Relaxed structures: Fm-3m Ir(111) on Pm-3m ZrRu(111)

3 cells of Ir(111) on 1 of ZrRu(111), with [11-2] along [10-1]; the film is strained by −2.0% and −2.0% in the plane and +1.1% along its normal. The learned potential PET-MAD placed the film on the substrate, for up to three pairs of terminations. DFT then relaxed up to 6 Å on each side of the interface, with the rest of the substrate held and the rest of the film rigid, and the same atoms of each slab alone.

The interface (Ir18Ru7Zr7), relaxed in r2SCAN+rVV10:
32
Lattice="4.602 0 0 -2.301 3.9854 0 0 0 38.4" pbc="T T F"
Zr 0.001 2.656 6.689
Ru 2.299 1.324 7.635
Zr 2.3 3.983 8.382
Ru -0.002 2.654 9.356
Zr 2.3 1.328 10.311
Ru 2.3 3.984 11.256
Zr 0 2.657 12.208
Ru 2.301 1.328 13.147
Zr 0 0 14.127
Ru -0.002 2.659 14.983
Zr 2.297 1.33 15.958
Ru 4.598 0.002 16.805
Zr 0 2.657 18.079
Ru 2.304 1.331 18.468
Ir 0.767 1.312 20.611
Ir 3.069 2.654 20.624
Ir 0.779 3.981 20.622
Ir 0.006 2.653 22.826
Ir -2.295 3.982 22.839
Ir 2.308 1.321 22.869
Ir -0.758 1.334 25.08
Ir 1.543 2.657 25.081
Ir -0.756 3.985 25.084
Ir 0.773 1.322 27.32
Ir -1.528 2.651 27.32
Ir 0.773 3.979 27.32
Ir 2.309 1.32 29.54
Ir 0.008 2.649 29.54
Ir -2.293 3.977 29.54
Ir -0.761 1.319 31.733
Ir 1.54 2.647 31.733
Ir -0.761 3.976 31.733

The strained slab of Fm-3m Ir(111) alone (Ir18), relaxed in r2SCAN+rVV10:
18
Lattice="4.602 0 0 -2.301 3.9854 0 0 0 25.6" pbc="T T F"
Ir 3.063 0.002 7.261
Ir 0.762 1.331 7.261
Ir 3.063 2.659 7.261
Ir -0.001 0.009 9.457
Ir 2.3 1.338 9.457
Ir -0.001 2.666 9.457
Ir 1.536 0.016 11.679
Ir -0.765 1.345 11.679
Ir 1.536 2.673 11.679
Ir 3.063 0.007 13.926
Ir 0.762 1.335 13.926
Ir 3.063 2.664 13.926
Ir -0.003 0.005 16.146
Ir 2.298 1.333 16.146
Ir -0.003 2.662 16.146
Ir 1.529 0.003 18.34
Ir 3.83 1.332 18.34
Ir 1.529 2.66 18.34

The interface (Ir18Ru7Zr7), relaxed in r2SCAN+rVV10:
32
Lattice="4.602 0 0 -2.301 3.9854 0 0 0 38.4" pbc="T T F"
Ru 2.299 1.32 6.7
Zr 2.302 3.979 7.264
Ru -0.001 2.655 8.285
Zr 2.302 1.326 9.161
Ru 2.3 3.983 10.098
Zr 0.001 2.657 11.031
Ru 2.301 1.328 11.993
Zr 0 0 12.933
Ru 0.006 2.657 13.863
Zr 2.304 1.326 14.816
Ru 0.008 0.002 15.687
Zr -0.002 2.651 16.734
Ru 2.239 1.29 17.584
Zr 2.291 3.97 18.448
Ir -1.013 2.133 20.104
Ir 1.322 0.867 20.516
Ir 1.198 3.459 20.693
Ir 2.817 0.758 22.846
Ir 0.5 2.062 22.816
Ir -1.775 3.398 22.765
Ir -0.253 0.743 25.045
Ir 2.04 2.09 25.03
Ir -0.257 3.41 25.034
Ir 1.276 0.755 27.275
Ir -1.025 2.083 27.275
Ir 1.276 3.412 27.275
Ir 2.812 0.753 29.495
Ir 0.511 2.081 29.495
Ir -1.79 3.41 29.495
Ir -0.258 0.751 31.689
Ir 2.043 2.08 31.689
Ir -0.258 3.408 31.689
